Relaxed structures from a DFT study of interstitial H in amorphous In-Ga-Zn oxide (In:Ga:Zn = 2:2:1)

They can include metastable forms and reference structures, such as a clean host or a free molecule. Learned potentials proposed many of the starting structures, and made any amorphous part.

A periodic cell (Ga28HIn28O98Zn14, charge -1), relaxed in r2SCAN:
169
Lattice="12.8371 0 0 0 12.8371 0 0 0 12.8371" pbc="T T T"
O 6.254 1.55 0.142
O 6.823 9.44 0.054
Ga 7.845 0.643 0.34
O 0.294 0.148 0.436
O 4.72 11.484 0.41
O 2.568 5.075 0.547
O 9.242 1.763 0.555
Ga 11.59 11.948 0.566
In 5.684 3.538 0.675
O 6.623 6.615 0.743
Ga 11.173 8.803 0.673
Ga 1.318 9.975 0.809
In 0.994 6.432 1.046
Ga 2.553 3.286 1.093
In 8.257 10.636 1.089
O 9.321 4.964 1.183
O 1.997 8.346 1.215
O 9.423 8.909 1.198
O 12.328 10.243 1.267
O 12.509 4.665 1.429
O 11.904 7.382 1.597
O 3.361 0.669 1.687
In 5.533 8.179 1.673
Ga 7.722 5.639 1.84
O 2.113 11.278 1.842
O 10.294 12.051 1.814
O 7.435 12.399 1.847
Ga 1.455 0.359 1.916
Zn 10.902 5.752 1.899
O 7.075 3.91 2.147
Ga 3.951 11.35 2.13
In 9.27 2.983 2.198
O 1.46 2.39 2.325
O 4.164 3.542 2.321
O 11.255 2.404 2.554
O 7.198 9.441 2.749
Ga 12.78 3.373 2.789
O 4.267 6.783 2.793
O 4.371 9.589 2.788
O 1.213 6.569 3.164
In 2.672 8.18 3.22
O 7.856 6.678 3.302
In 8.983 8.383 3.299
Zn 12.379 10.725 3.258
O 0.283 12.814 3.3
In 10.921 0.472 3.369
In 4.274 1.475 3.417
Ga 4.141 5.07 3.467
Ga 7.469 0.185 3.595
O 6.352 1.692 3.6
O 8.983 1.266 3.715
O 10.863 9.207 3.653
O 4.745 12.057 3.701
O 10.578 6.267 3.817
In 12.285 7.63 3.883
O 0.81 9.376 3.883
Ga 6.823 3.465 4.096
O 8.721 3.918 4.073
In 5.978 10.217 4.301
O 5.737 4.912 4.405
O 12.788 4.033 4.505
O 11.281 11.651 4.643
O 2.859 4.675 4.709
Zn 6.626 6.553 4.799
O 7.486 11.621 4.802
O 2.855 0.904 4.924
H 4.499 2.732 4.887
Zn 1.215 5.568 4.911
Ga 9.737 5.213 5.051
O 5.878 8.216 5.221
O 2.799 8.432 5.3
Ga 10.487 10.099 5.329
In 0.633 0.231 5.394
O 11.392 1.361 5.41
Zn 9.129 2.342 5.435
O 9.022 8.822 5.485
O 0.374 7.065 5.712
Ga 1.248 9.537 5.706
In 2.818 2.909 5.841
O 1.798 11.384 5.848
In 3.86 12.21 5.925
O 7.046 3.039 5.983
Ga 12.178 3.055 5.995
O 10.361 3.821 6.13
O 8.18 5.951 6.08
Ga 4.37 8.524 6.169
O 4.728 10.371 6.249
O 0.958 2.092 6.325
O 12 9.444 6.274
Ga 10.649 0.189 6.717
O 8.78 0.905 6.729
Ga 9.105 7.503 6.737
O 5.844 0.054 6.754
O 9.81 11.254 6.773
O 10.671 6.519 6.86
Ga 6.044 1.819 6.988
In 7.729 11.81 6.989
O 12.419 12.312 7.348
O 4.294 2.307 7.465
In 7.397 4.503 7.532
In 12.421 7.66 7.521
O 2.537 4.229 7.613
O 1.445 9.486 7.59
O 12.505 3.923 7.675
Zn 11.353 10.506 7.864
Zn 1.431 11.463 7.946
O 4.203 8.132 7.972
O 6.779 10.169 7.997
O 5.556 5.286 8.113
In 10.758 4.834 8.206
O 3.393 12.147 8.171
O 10.857 1.325 8.258
Ga 4.213 4.052 8.323
O 6.832 2.523 8.534
O 8.757 7.81 8.476
Ga 1.157 3.48 8.633
In 4.74 10.426 8.585
O 8.993 4.013 8.732
Ga 2.466 8.416 8.681
In 8.869 1.682 8.787
O 1.246 7.091 8.78
O 11.663 8.962 9.047
Ga 11.953 0.179 9.248
Ga 7.579 9.056 9.182
O 8.235 12.341 9.217
In 3.579 1.142 9.321
O 1.574 1.834 9.368
Zn 5.067 6.795 9.353
O 10.838 11.51 9.489
O 11.585 6.236 9.559
O 0.641 11.864 9.778
O 3.155 9.644 9.869
O 4.224 3.339 10.013
O 6.374 7.988 10.106
O 1.096 4.506 10.2
Ga 0.484 6.25 10.234
In 10.224 7.795 10.201
Zn 6.747 12.354 10.423
O 5.353 0.875 10.497
O 8.785 9.584 10.496
O 5.516 10.876 10.499
In 6.451 2.683 10.64
O 3.69 6.287 10.582
Ga 9.336 11.397 10.63
In 12.242 10.227 10.74
Zn 2.352 11.181 10.73
O 8.421 1.84 10.79
O 11.771 1.113 10.879
O 2.81 0.162 11.235
In 2.912 4.463 11.334
In 0.931 1.133 11.406
O 8.982 6.59 11.377
Zn 10.183 2.019 11.636
O 10.712 3.877 11.659
O 11.462 8.518 11.746
O 1.139 6.907 11.796
Zn 2.971 7.652 11.828
O 6.938 4.23 11.92
Zn 8.991 4.726 11.922
In 7.366 7.672 11.916
O 1.196 10.158 11.856
O 10.754 11.206 11.982
O 8.075 11.994 12.044
Ga 5.243 10.091 12.108
O 1.241 2.918 12.43
In 4.393 0.639 12.543
Zn 12.377 3.778 12.453
O 3.888 2.826 12.618
O 4.407 8.56 12.649

A periodic cell (Ga28HIn28O98Zn14, charge -1), relaxed in HSE06:
169
Lattice="12.8371 0 0 0 12.8371 0 0 0 12.8371" pbc="T T T"
O 6.797 9.394 0.024
O 6.243 1.51 0.181
O 0.324 0.159 0.428
Ga 7.844 0.621 0.363
O 4.716 11.474 0.405
O 2.556 5.082 0.528
O 9.216 1.766 0.562
Ga 11.616 11.966 0.553
In 5.694 3.501 0.681
Ga 11.162 8.814 0.679
O 6.617 6.611 0.771
Ga 1.313 9.974 0.799
In 0.981 6.438 1.048
Ga 2.565 3.302 1.087
In 8.178 10.593 1.057
O 9.312 4.961 1.205
O 1.983 8.347 1.218
O 9.425 8.959 1.231
O 12.329 10.244 1.252
O 12.514 4.675 1.433
O 11.89 7.389 1.594
O 3.37 0.663 1.701
In 5.493 8.161 1.663
O 2.111 11.278 1.824
O 10.382 12.105 1.835
Ga 1.462 0.364 1.918
Ga 7.716 5.631 1.866
Zn 10.902 5.752 1.914
O 7.478 12.368 1.866
O 7.069 3.903 2.15
Ga 3.942 11.341 2.124
In 9.267 2.974 2.201
O 1.459 2.403 2.295
O 4.169 3.548 2.313
O 11.25 2.434 2.576
O 7.165 9.423 2.737
Ga 12.789 3.381 2.786
O 4.248 6.779 2.79
O 4.357 9.578 2.77
O 1.198 6.586 3.158
In 2.658 8.179 3.213
Zn 12.34 10.727 3.238
O 0.309 0.008 3.322
O 7.902 6.678 3.317
In 8.963 8.418 3.306
In 10.95 0.5 3.385
In 4.29 1.459 3.419
Ga 4.151 5.065 3.47
Ga 7.492 0.172 3.608
O 6.359 1.672 3.61
O 8.994 1.26 3.722
O 10.851 9.196 3.665
O 4.741 12.03 3.695
O 10.612 6.244 3.833
In 12.281 7.638 3.889
O 0.793 9.388 3.878
Ga 6.814 3.453 4.101
O 8.709 3.903 4.065
In 5.958 10.217 4.286
O 5.757 4.926 4.388
O 12.816 4.026 4.502
O 11.28 11.657 4.637
O 2.872 4.683 4.717
Zn 6.647 6.569 4.801
O 7.463 11.607 4.809
O 2.905 0.91 4.942
H 4.513 2.756 4.859
Zn 1.217 5.575 4.898
Ga 9.716 5.2 5.021
O 5.863 8.228 5.207
O 2.804 8.467 5.274
Ga 10.489 10.11 5.332
In 0.64 0.233 5.402
O 11.384 1.369 5.426
Zn 9.15 2.339 5.439
O 9.032 8.82 5.492
O 0.378 7.082 5.704
Ga 1.257 9.562 5.682
In 2.832 2.913 5.833
O 1.809 11.403 5.852
In 3.875 12.218 5.944
O 7.043 3.044 5.989
Ga 12.188 3.06 5.986
O 10.378 3.842 6.107
O 8.207 5.952 6.087
Ga 4.363 8.534 6.165
O 0.971 2.093 6.288
O 11.99 9.461 6.276
O 4.717 10.376 6.27
Ga 10.652 0.19 6.73
O 8.777 0.908 6.74
Ga 9.129 7.505 6.747
O 5.86 0.057 6.763
O 9.804 11.266 6.767
O 10.702 6.555 6.915
Ga 6.057 1.82 6.996
In 7.731 11.81 6.994
O 12.419 12.321 7.341
O 4.308 2.305 7.457
In 7.408 4.498 7.527
In 12.439 7.701 7.506
O 2.549 4.211 7.605
O 1.432 9.483 7.561
O 12.498 3.892 7.682
O 4.178 8.101 7.95
Zn 11.344 10.508 7.869
Zn 1.433 11.464 7.938
O 6.774 10.182 8.014
O 5.569 5.261 8.113
In 10.777 4.852 8.198
O 3.405 12.171 8.172
O 10.844 1.3 8.277
Ga 4.223 4.035 8.318
O 6.84 2.527 8.54
O 8.748 7.816 8.477
Ga 1.167 3.482 8.629
In 4.741 10.453 8.581
O 9.017 4.006 8.684
Ga 2.459 8.429 8.656
In 8.869 1.68 8.786
O 1.222 7.122 8.795
O 11.656 8.953 9.055
Ga 7.573 9.055 9.187
O 8.236 12.34 9.231
Ga 11.95 0.167 9.26
In 3.586 1.151 9.33
Zn 5.049 6.784 9.328
O 1.591 1.843 9.37
O 10.838 11.502 9.489
O 11.559 6.205 9.619
O 3.149 9.678 9.812
O 0.632 11.847 9.761
O 4.217 3.326 10.005
O 6.365 7.971 10.091
O 1.117 4.524 10.177
Ga 0.472 6.253 10.235
In 10.211 7.789 10.203
Zn 6.745 12.348 10.436
O 5.355 0.883 10.511
O 8.784 9.588 10.483
O 5.507 10.87 10.501
In 6.46 2.675 10.634
O 3.704 6.255 10.591
Ga 9.335 11.391 10.628
In 12.227 10.22 10.742
Zn 2.329 11.187 10.721
O 8.423 1.84 10.778
O 11.792 1.111 10.881
O 2.81 0.169 11.233
In 2.909 4.442 11.326
In 0.943 1.152 11.402
O 8.954 6.595 11.378
Zn 10.178 2.01 11.64
O 10.71 3.858 11.696
O 11.419 8.538 11.75
O 1.118 6.899 11.803
Zn 2.971 7.587 11.845
O 1.18 10.158 11.847
O 6.919 4.202 11.928
Zn 9.011 4.739 11.945
In 7.3 7.607 11.9
O 10.769 11.242 11.97
Ga 5.223 10.077 12.101
O 8.07 11.978 12.06
O 1.255 2.934 12.406
In 4.385 0.632 12.548
Zn 12.385 3.787 12.468
O 3.896 2.821 12.623
O 4.39 8.546 12.642

A periodic cell (Ga28HIn28O98Zn14, charge -1), relaxed in r2SCAN:
169
Lattice="12.8371 0 0 0 12.8371 0 0 0 12.8371" pbc="T T T"
O 6.779 9.159 0.109
Ga 7.884 0.659 0.319
O 0.195 0.086 0.406
O 2.632 5.104 0.518
O 9.411 1.611 0.596
Ga 11.511 11.918 0.592
In 5.659 3.632 0.67
Ga 11.155 8.826 0.685
Ga 1.343 9.931 0.753
O 6.413 6.173 0.885
In 8.057 10.503 1.006
In 1.022 6.458 1.115
Ga 2.56 3.341 1.185
O 9.406 5.02 1.203
O 2.092 8.34 1.181
O 12.372 10.219 1.192
O 9.474 9.011 1.332
O 12.489 4.799 1.487
O 4.56 0.232 1.592
H 2.453 1.119 1.668
O 11.935 7.477 1.686
In 5.683 8.044 1.67
O 2.214 11.252 1.735
O 7.532 12.408 1.842
Ga 1.344 0.088 1.874
Ga 7.777 5.528 1.93
Ga 4.108 11.267 1.921
Zn 10.907 5.876 2.023
In 9.366 2.995 2.139
O 7.21 3.724 2.098
O 10.583 11.949 2.124
O 4.297 3.497 2.402
O 11.361 2.54 2.603
O 4.46 9.536 2.601
O 1.649 3.009 2.714
O 7.217 9.453 2.796
Ga 12.819 3.614 2.941
O 4.296 6.776 2.853
In 4.397 1.377 3.224
O 1.256 6.656 3.22
O 7.762 6.769 3.229
In 2.75 8.245 3.175
Zn 12.157 10.802 3.186
O 0.259 12.779 3.348
In 10.97 0.639 3.434
In 9.01 8.427 3.366
Ga 4.207 5.067 3.503
Ga 7.54 0.182 3.613
O 8.989 1.36 3.686
O 10.855 9.366 3.759
O 6.351 1.657 3.853
O 10.516 6.468 3.892
In 12.325 7.77 3.935
O 0.756 9.542 3.86
O 4.652 11.852 3.851
O 8.804 4.027 4.026
Ga 6.952 3.438 4.094
In 5.971 10.215 4.308
O 5.837 4.869 4.37
O 12.718 4.271 4.663
Zn 6.628 6.572 4.815
O 7.51 11.623 4.817
O 3.289 1.231 4.914
O 3.009 4.767 4.865
O 11.187 11.901 4.934
Zn 1.315 5.675 4.961
Ga 9.729 5.312 5.091
O 5.817 8.227 5.213
O 2.787 8.581 5.217
Ga 10.45 10.179 5.429
In 0.433 0.179 5.471
O 11.285 1.542 5.454
Zn 9.195 2.398 5.478
O 9.016 8.847 5.537
O 0.405 7.156 5.746
Ga 1.273 9.691 5.659
O 1.842 11.54 5.826
In 2.714 2.989 5.863
In 3.907 12.273 5.862
O 7.152 3.069 5.998
Ga 12.146 3.149 6.056
O 8.175 6.024 6.104
O 0.908 2.071 6.201
O 10.325 3.954 6.202
Ga 4.315 8.543 6.174
O 12.008 9.56 6.303
O 4.643 10.374 6.36
Ga 10.582 0.157 6.669
O 8.748 0.89 6.701
O 5.851 0.045 6.837
Ga 9.046 7.585 6.851
O 9.754 11.208 6.914
Ga 6.109 1.821 6.951
O 10.662 6.65 6.988
In 7.705 11.779 7.027
O 4.36 2.43 7.245
O 12.438 12.337 7.408
In 12.422 7.797 7.518
In 7.413 4.527 7.554
O 1.441 9.571 7.556
O 2.474 4.204 7.689
O 12.46 3.917 7.763
O 4.021 7.989 7.896
O 6.788 10.09 7.933
Zn 11.326 10.539 7.947
O 5.525 5.228 8.042
Zn 1.453 11.527 8.008
O 3.378 12.24 8.141
O 10.82 1.291 8.229
Ga 4.202 4 8.297
In 10.737 4.932 8.263
O 6.829 2.511 8.541
In 4.769 10.543 8.509
O 8.604 7.808 8.574
Ga 1.101 3.514 8.748
Ga 2.406 8.501 8.697
In 8.863 1.688 8.788
O 8.991 4.038 8.762
O 1.135 7.21 8.907
Zn 4.883 6.739 9.148
O 11.588 8.969 9.09
Ga 11.969 0.225 9.248
O 8.226 12.38 9.242
In 3.52 1.136 9.323
O 1.5 1.834 9.39
Ga 7.385 9.085 9.365
O 10.869 11.556 9.565
O 11.421 6.191 9.829
O 3.223 9.756 9.781
O 0.649 11.898 9.842
O 4.148 3.143 9.938
O 6.248 7.758 10.042
O 1.042 4.529 10.305
Ga 0.378 6.279 10.326
In 10.029 7.88 10.254
O 5.366 0.723 10.427
O 5.866 10.458 10.359
Zn 6.727 12.198 10.436
O 3.716 6.05 10.525
O 8.763 9.663 10.457
In 6.455 2.611 10.648
Ga 9.315 11.429 10.62
O 8.466 1.931 10.804
In 12.204 10.229 10.778
Zn 2.396 11.177 10.821
O 11.781 1.174 10.861
O 2.813 0.192 11.239
In 2.924 4.282 11.345
In 0.917 1.094 11.443
O 8.729 6.614 11.416
Zn 10.21 2.035 11.646
O 6.331 4.43 11.667
In 6.631 6.596 11.686
O 10.897 3.831 11.777
O 11.377 8.499 11.761
O 1.194 10.077 11.797
Zn 9.682 5.158 11.916
O 1.094 6.908 11.871
Zn 2.989 7.307 11.887
Ga 5.299 9.696 11.954
O 10.648 11.197 12.041
O 8.003 11.975 12.053
In 4.522 0.542 12.427
O 1.299 2.848 12.544
O 4.617 8.031 12.457
Zn 12.525 3.784 12.607
O 3.88 2.745 12.718
O 6.4 1.698 12.759
O 4.482 11.117 12.816

A periodic cell (Ga28HIn28O98Zn14, charge -1), relaxed in HSE06:
169
Lattice="12.8371 0 0 0 12.8371 0 0 0 12.8371" pbc="T T T"
O 6.779 9.306 0.144
O 4.508 11.223 0.067
O 0.113 0.043 0.353
Ga 7.864 0.662 0.354
O 2.602 5.084 0.547
O 9.334 1.692 0.607
Ga 11.459 11.866 0.566
In 5.66 3.579 0.7
Ga 11.162 8.778 0.685
Ga 1.334 9.947 0.766
O 6.518 6.343 0.856
H 2.355 1.069 1.113
Ga 2.53 3.31 1.142
In 1.027 6.449 1.127
In 8.125 10.551 1.057
O 9.422 5.008 1.221
O 2.058 8.348 1.204
O 12.347 10.209 1.228
O 9.484 8.998 1.325
O 12.538 4.734 1.534
In 5.657 8.131 1.599
O 4.401 0.315 1.685
O 11.946 7.422 1.669
Ga 1.326 0.137 1.766
O 2.183 11.267 1.762
Ga 7.794 5.576 1.909
O 7.447 12.417 1.857
Ga 4.078 11.313 2
O 10.352 11.988 1.957
O 7.186 3.801 2.113
Zn 10.954 5.807 2.065
In 9.35 2.992 2.187
O 4.294 3.538 2.407
O 11.329 2.489 2.648
O 1.644 2.787 2.63
O 4.452 9.547 2.602
O 4.325 6.785 2.84
O 7.251 9.435 2.813
Ga 0.012 3.486 2.94
O 1.284 6.632 3.227
In 2.773 8.225 3.173
Zn 12.266 10.71 3.198
O 0.274 0.036 3.251
In 4.375 1.517 3.251
O 7.893 6.706 3.299
In 10.931 0.534 3.365
In 9.029 8.42 3.354
Ga 4.211 5.093 3.521
Ga 7.493 0.195 3.619
O 8.984 1.311 3.701
O 10.895 9.253 3.736
O 6.348 1.703 3.828
O 10.611 6.363 3.924
O 0.812 9.466 3.88
O 4.676 11.8 3.887
In 12.358 7.704 3.963
Ga 6.932 3.476 4.122
O 8.79 3.972 4.058
In 6 10.2 4.292
O 5.83 4.909 4.406
O 12.793 4.156 4.651
O 11.375 11.724 4.694
O 2.996 4.683 4.835
Zn 6.656 6.611 4.805
O 7.478 11.647 4.833
O 3.358 1.24 4.953
Zn 1.316 5.623 4.963
Ga 9.732 5.269 5.093
O 2.853 8.575 5.209
O 5.855 8.268 5.25
In 0.372 0.108 5.395
Ga 10.506 10.155 5.378
O 11.25 1.422 5.462
Zn 9.18 2.366 5.468
O 9.056 8.851 5.535
Ga 1.36 9.68 5.647
O 0.433 7.113 5.769
O 1.846 11.55 5.803
In 2.683 2.946 5.903
In 3.927 12.27 5.863
O 7.111 3.073 6.021
Ga 12.152 3.073 6.043
O 8.204 6.006 6.113
O 0.891 1.982 6.157
O 10.363 3.902 6.171
Ga 4.35 8.561 6.213
O 11.992 9.523 6.315
O 4.594 10.384 6.457
Ga 10.569 0.25 6.808
O 8.726 0.947 6.785
Ga 9.087 7.569 6.833
O 9.8 11.317 6.775
O 5.862 0.048 6.869
Ga 6.097 1.825 7
O 10.687 6.628 6.995
In 7.723 11.804 7.032
O 4.35 2.424 7.278
O 12.385 12.353 7.379
In 12.429 7.792 7.515
O 1.443 9.586 7.523
In 7.399 4.53 7.553
O 12.465 3.863 7.748
O 2.467 4.18 7.683
O 3.985 7.909 7.879
Zn 11.321 10.551 7.908
O 6.796 10.14 7.967
Zn 1.449 11.559 7.962
O 5.526 5.222 8.079
O 3.365 12.3 8.15
In 10.767 4.908 8.244
O 10.815 1.341 8.326
Ga 4.199 3.995 8.299
O 8.62 7.814 8.544
In 4.777 10.651 8.549
O 6.802 2.544 8.581
O 9.004 4.045 8.708
Ga 2.418 8.528 8.66
In 8.837 1.74 8.832
Ga 1.098 3.515 8.762
O 1.13 7.269 8.926
O 11.571 8.972 9.075
Zn 4.879 6.751 9.168
Ga 11.954 0.207 9.29
Ga 7.404 9.07 9.334
O 8.233 12.404 9.258
In 3.496 1.16 9.369
O 1.479 1.839 9.412
O 10.84 11.548 9.522
O 3.213 9.791 9.737
O 11.442 6.189 9.792
O 0.62 11.857 9.793
O 4.116 3.176 9.954
O 6.269 7.766 10.051
In 10.039 7.867 10.236
O 1.084 4.58 10.27
Ga 0.384 6.308 10.324
O 8.759 9.648 10.436
O 5.821 10.555 10.386
O 5.336 0.757 10.476
Zn 6.745 12.261 10.474
O 3.785 6.086 10.62
Ga 9.311 11.409 10.61
In 6.416 2.62 10.681
O 8.432 1.984 10.825
In 12.193 10.193 10.752
Zn 2.336 11.184 10.78
O 11.765 1.145 10.895
O 2.781 0.191 11.239
In 2.921 4.334 11.358
O 8.753 6.582 11.368
In 0.898 1.106 11.469
In 6.681 6.561 11.643
Zn 10.191 2.045 11.668
O 6.339 4.424 11.732
O 10.911 3.831 11.757
O 11.382 8.461 11.756
O 1.166 10.092 11.812
O 1.11 6.89 11.882
Zn 2.994 7.381 11.9
Zn 9.681 5.14 11.961
Ga 5.31 9.823 11.997
O 10.669 11.131 11.981
O 8.052 12.007 12.07
In 4.462 0.548 12.486
O 1.292 2.887 12.478
O 4.576 8.191 12.485
Zn 12.517 3.809 12.62
O 3.88 2.765 12.718
O 6.359 1.671 12.801

A periodic cell (Ga28HIn28O98Zn14, charge -1), relaxed in r2SCAN:
169
Lattice="12.8371 0 0 0 12.8371 0 0 0 12.8371" pbc="T T T"
O 6.308 1.724 0.015
O 6.825 9.56 0.053
Ga 7.844 0.725 0.255
O 0.232 0.073 0.397
O 4.724 11.552 0.356
O 9.359 1.674 0.54
In 5.784 3.884 0.468
Ga 11.171 8.73 0.633
Ga 11.543 11.88 0.56
O 2.546 5.032 0.665
O 6.868 6.773 0.715
Ga 1.313 9.924 0.78
O 9.406 4.966 1.109
In 0.979 6.39 1.092
O 9.401 8.896 1.098
In 8.296 10.734 1.107
Ga 2.48 3.209 1.172
O 1.992 8.303 1.219
O 12.314 10.186 1.228
O 12.51 4.595 1.455
O 3.304 0.598 1.647
O 11.921 7.354 1.611
In 5.618 8.292 1.551
Ga 7.809 5.618 1.795
O 2.087 11.226 1.819
O 10.214 11.908 1.806
O 7.358 12.504 1.787
Ga 1.383 0.279 1.876
Zn 10.933 5.713 1.943
In 9.282 2.974 2.148
O 7.285 3.792 2.081
Ga 3.934 11.377 2.07
O 1.31 2.216 2.264
Ga 4.655 5.092 2.454
O 11.2 2.33 2.618
O 4.373 6.898 2.598
O 3.641 3.477 2.74
O 7.253 9.498 2.725
O 4.403 9.632 2.741
Ga 12.733 3.278 2.801
O 1.272 6.523 3.214
In 2.748 8.134 3.184
In 8.984 8.369 3.228
Zn 12.363 10.628 3.211
O 0.198 12.698 3.244
In 10.803 0.386 3.338
In 4.253 1.485 3.275
O 7.952 6.613 3.305
Ga 7.352 0.224 3.561
O 10.875 9.153 3.624
O 8.903 1.239 3.679
O 6.248 1.75 3.712
O 4.71 12.091 3.66
O 10.668 6.192 3.845
O 0.833 9.337 3.902
O 5.705 4.912 4.05
In 12.319 7.588 3.951
Ga 6.88 3.506 4.056
O 8.771 3.89 4.144
H 3.112 4.155 4.136
In 5.961 10.21 4.255
O 0.013 3.91 4.528
O 11.291 11.582 4.631
Zn 6.567 6.503 4.684
O 7.403 11.665 4.779
Zn 1.248 5.471 4.911
O 2.907 4.512 5.037
O 3.349 1.232 5.085
Ga 9.769 5.216 5.109
O 5.912 8.198 5.177
O 2.888 8.415 5.26
Ga 10.457 10.036 5.315
O 11.249 1.29 5.395
Zn 9.165 2.32 5.391
O 8.979 8.81 5.418
In 0.342 12.833 5.368
Ga 1.428 9.578 5.644
O 0.412 6.954 5.748
O 1.873 11.459 5.731
In 3.922 12.262 5.89
Ga 12.163 2.944 6.002
O 6.885 3.152 5.978
O 8.113 5.944 6.071
In 2.633 2.822 6.177
O 10.409 3.782 6.156
Ga 4.446 8.506 6.181
O 4.726 10.38 6.215
O 0.846 1.825 6.259
O 11.912 9.351 6.273
O 8.712 0.947 6.725
Ga 9.053 7.495 6.679
O 9.757 11.248 6.734
O 5.839 0.076 6.833
Ga 10.538 0.165 6.752
O 10.611 6.468 6.776
Ga 6.035 1.852 6.997
In 7.687 11.813 6.97
O 12.376 12.216 7.332
O 4.306 2.388 7.534
In 12.425 7.617 7.5
O 1.488 9.535 7.502
In 7.369 4.529 7.562
O 12.534 3.814 7.693
O 2.487 4.234 7.816
Zn 11.332 10.468 7.832
Zn 1.459 11.497 7.942
O 4.242 8.144 7.98
O 6.775 10.147 7.953
O 3.374 12.202 8.124
O 10.846 1.285 8.244
In 10.785 4.795 8.159
O 5.549 5.318 8.222
O 8.81 7.893 8.418
O 6.846 2.536 8.537
Ga 4.21 4.098 8.453
In 4.746 10.482 8.532
Ga 2.496 8.467 8.634
O 9.008 4.015 8.714
In 8.866 1.705 8.779
Ga 1.095 3.512 8.824
O 1.293 7.144 8.794
O 11.741 8.97 9.03
Ga 11.942 0.147 9.245
Ga 7.571 9.059 9.164
O 8.246 12.33 9.18
In 3.579 1.151 9.348
O 1.564 1.831 9.396
O 11.665 6.267 9.411
Zn 5.113 6.811 9.511
O 10.826 11.479 9.465
O 3.153 9.733 9.788
O 0.641 11.868 9.768
O 4.216 3.323 10.117
In 10.289 7.808 10.105
Ga 0.516 6.322 10.247
O 6.457 7.99 10.173
O 1.034 4.547 10.346
O 5.563 10.877 10.429
Zn 6.766 12.371 10.391
O 5.361 0.865 10.472
O 8.776 9.573 10.51
In 6.501 2.652 10.646
Ga 9.327 11.402 10.614
O 3.696 6.256 10.676
In 12.261 10.228 10.729
Zn 2.369 11.201 10.749
O 11.784 1.109 10.843
O 8.461 1.786 10.789
O 2.821 0.173 11.241
O 9.115 6.636 11.317
In 0.925 1.103 11.42
In 2.912 4.434 11.454
Zn 10.223 2.028 11.623
O 10.768 3.885 11.555
O 7.1 4.311 11.709
O 11.498 8.496 11.705
Zn 9.069 4.769 11.814
O 1.141 6.909 11.843
O 1.223 10.121 11.827
Zn 2.968 7.649 11.892
In 7.653 7.883 11.943
O 10.742 11.186 11.948
O 8.082 12.023 12.02
Ga 5.252 10.16 12.054
O 1.244 2.895 12.434
Zn 12.407 3.809 12.406
In 4.425 0.729 12.541
O 4.379 8.664 12.613
O 3.864 2.805 12.759
